Relaxed structures: Fm-3m Ag(111) on Pm-3m ScAl3(111)

4 cells of Ag(111) on 1 of ScAl3(111), with [01-1] along [10-1]; the film is strained by −0.1% and −0.1% in the plane and +0.2% along its normal. The learned potential PET-MAD placed the film on the substrate, for up to three pairs of terminations. DFT then relaxed up to 6 Å on each side of the interface, with the rest of the substrate held and the rest of the film rigid, and the same atoms of each slab alone.

The strained slab of Fm-3m Ag(111) alone (Ag20), relaxed in r2SCAN+rVV10:
20
Lattice="5.7692 0 0 -2.8846 4.9963 0 0 0 23.04" pbc="T T F"
Ag 0.008 1.672 6.808
Ag 2.894 1.676 6.806
Ag -1.432 4.173 6.807
Ag 1.45 4.173 6.806
Ag 0.01 0.009 9.171
Ag 2.896 0.01 9.17
Ag -1.433 2.505 9.169
Ag 1.452 2.504 9.168
Ag 1.45 0.84 11.518
Ag 4.335 0.84 11.518
Ag 0.008 3.338 11.518
Ag 2.892 3.338 11.518
Ag 0.012 1.672 13.871
Ag 2.896 1.672 13.871
Ag -1.431 4.17 13.871
Ag 1.454 4.17 13.871
Ag 0.009 0.008 16.234
Ag 2.894 0.008 16.234
Ag -1.433 2.506 16.234
Ag 1.452 2.506 16.234
